Relaxed surfaces of CoO (P63mc)

Miller indices refer to the conventional cell with roughly a = 3.2 Å, c = 5.2 Å. A slab's termination, or an adsorbate's site, needn't be the most stable one. Unless it was free, the lattice is the bulk crystal's, which may come from another functional.

A (10-10) slab with O added as an adsorbate (16 Co and 17 O atoms, net moment 1.9 μB), relaxed in r2SCAN with the first 8 atoms held:
33
Lattice="5.2351 0 0 0 6.3571 0 0 0 23.2619" pbc="T T F"
O 4.534 3.149 5.791
O 4.534 6.329 5.79
Co 2.758 0.042 6.145
Co 2.758 3.22 6.143
Co 5.179 1.584 6.606
Co 5.179 4.763 6.604
O 1.892 1.597 6.707
O 1.892 4.775 6.706
O 4.61 1.548 8.531
O 4.618 4.716 8.523
Co 2.635 1.55 8.578
Co 2.65 4.722 8.562
Co 0 3.132 9.448
O 1.972 3.149 9.449
O 1.957 6.301 9.44
Co 5.219 6.304 9.434
Co 2.572 3.104 11.326
O 4.554 3.089 11.29
O 4.506 6.231 11.269
Co 2.568 6.278 11.315
O 1.825 1.509 11.917
Co 5.191 1.48 12.155
O 1.975 4.709 12.21
Co 5.219 4.665 12.248
O 4.592 1.341 13.94
O 4.541 4.582 14.108
Co 2.589 4.683 14.13
Co 0.27 6.165 14.506
O 1.728 3.05 14.632
O 2.026 6.318 14.886
Co 2.913 1.639 15.025
Co 5.216 2.966 15.108
O 4.026 2.454 16.24

A (10-10) slab with O added as an adsorbate (16 Co and 17 O atoms), relaxed in r2SCAN with the first 8 atoms held:
33
Lattice="5.2351 0 0 0 6.3571 0 0 0 23.2619" pbc="T T F"
O 4.534 3.149 5.791
O 4.534 6.329 5.79
Co 2.758 0.042 6.145
Co 2.758 3.22 6.143
Co 5.179 1.584 6.606
Co 5.179 4.763 6.604
O 1.892 1.597 6.707
O 1.892 4.775 6.706
O 4.615 1.6 8.527
O 4.616 4.775 8.52
Co 2.644 1.581 8.57
Co 2.647 4.767 8.565
Co 5.234 0.006 9.43
Co 0.002 3.19 9.434
O 1.974 3.175 9.442
O 1.971 6.348 9.454
Co 2.612 3.197 11.297
O 4.591 3.182 11.295
Co 2.602 6.349 11.316
O 4.576 6.334 11.283
Co 0.015 1.573 12.161
O 1.981 1.605 12.158
O 1.947 4.767 12.209
Co 5.208 4.774 12.223
Co 2.627 1.572 14.049
O 4.582 1.581 14.008
Co 2.498 4.82 14.116
O 4.483 4.835 14.083
O 1.75 0.014 14.662
Co 0.019 3.213 14.689
O 1.89 3.176 14.708
Co 5.2 0.025 15.137
O 4.182 0.198 16.408

A (10-10) slab with O added as an adsorbate (16 Co and 17 O atoms), relaxed in r2SCAN with the first 8 atoms held:
33
Lattice="5.2351 0 0 0 6.3571 0 0 0 23.2619" pbc="T T F"
O 4.534 3.149 5.791
O 4.534 6.329 5.79
Co 2.758 0.042 6.145
Co 2.758 3.22 6.143
Co 5.179 1.584 6.606
Co 5.179 4.763 6.604
O 1.892 1.597 6.707
O 1.892 4.775 6.706
O 4.628 1.59 8.544
O 4.62 4.776 8.51
Co 2.66 1.574 8.57
Co 2.66 4.767 8.556
Co 0.028 3.199 9.443
O 1.999 3.175 9.458
Co 0.025 6.341 9.461
O 1.997 6.337 9.481
Co 2.655 3.222 11.303
O 4.627 3.255 11.306
O 4.617 6.241 11.308
Co 2.654 6.301 11.33
Co 0.024 1.571 12.033
O 1.972 1.592 12.082
O 1.991 4.756 12.304
Co 0.005 4.753 12.423
O 4.466 1.521 13.754
Co 2.558 1.565 13.973
Co 2.572 4.748 14.213
O 4.556 4.804 14.36
O 1.841 3.15 14.686
O 1.841 6.325 14.734
Co 5.182 2.963 14.968
Co 5.231 0.2 15.135
O 5 1.533 16.2

A (10-10) slab with O added as an adsorbate (16 Co and 17 O atoms, net moment 0.6 μB), relaxed in r2SCAN with the first 8 atoms held:
33
Lattice="5.2351 0 0 0 6.3571 0 0 0 23.2619" pbc="T T F"
O 4.534 3.149 5.791
O 4.534 6.329 5.79
Co 2.758 0.042 6.145
Co 2.758 3.22 6.143
Co 5.179 1.584 6.606
Co 5.179 4.763 6.604
O 1.892 1.597 6.707
O 1.892 4.775 6.706
O 4.612 1.587 8.535
O 4.616 4.77 8.505
Co 2.638 1.597 8.59
Co 2.656 4.768 8.557
Co 0.016 3.19 9.44
Co 0.013 6.34 9.445
O 1.988 3.201 9.481
O 1.983 6.335 9.469
O 4.571 3.237 11.277
O 4.567 6.212 11.275
Co 2.625 6.331 11.341
Co 2.598 3.184 11.366
O 1.85 1.575 11.93
Co 5.212 1.541 11.992
O 1.998 4.774 12.323
Co 0.014 4.714 12.375
O 4.404 1.509 13.655
Co 2.666 4.767 14.202
O 4.671 4.727 14.268
Co 0.053 0.212 14.932
Co 0.021 2.912 14.871
O 1.937 3.121 14.85
O 1.962 6.354 14.944
Co 2.88 1.584 14.956
O 4.491 1.585 16.044

A (10-10) slab (16 Co and 16 O atoms), relaxed in r2SCAN with the first 8 atoms held:
32
Lattice="5.2351 0 0 0 6.3571 0 0 0 23.2619" pbc="T T F"
O 4.534 3.149 5.791
O 4.534 6.329 5.79
Co 2.758 0.042 6.145
Co 2.758 3.22 6.143
Co 5.179 1.584 6.606
Co 5.179 4.763 6.604
O 1.892 1.597 6.707
O 1.892 4.775 6.706
O 4.617 1.595 8.521
O 4.617 4.774 8.52
Co 2.653 1.585 8.57
Co 2.653 4.764 8.569
Co 0.026 0.002 9.435
Co 0.025 3.181 9.435
O 1.995 3.171 9.486
O 1.996 6.349 9.487
Co 2.645 0.003 11.341
Co 2.644 3.182 11.339
O 4.614 3.173 11.29
O 4.615 6.352 11.29
Co 0.039 1.588 12.205
Co 0.038 4.767 12.205
O 2.003 1.596 12.255
O 2.003 4.774 12.256
O 4.516 1.609 14.07
O 4.517 4.786 14.069
Co 2.568 1.578 14.169
Co 2.567 4.756 14.17
Co 0.145 0.051 14.629
Co 0.145 3.23 14.633
O 1.922 3.145 14.983
O 1.92 6.325 14.982
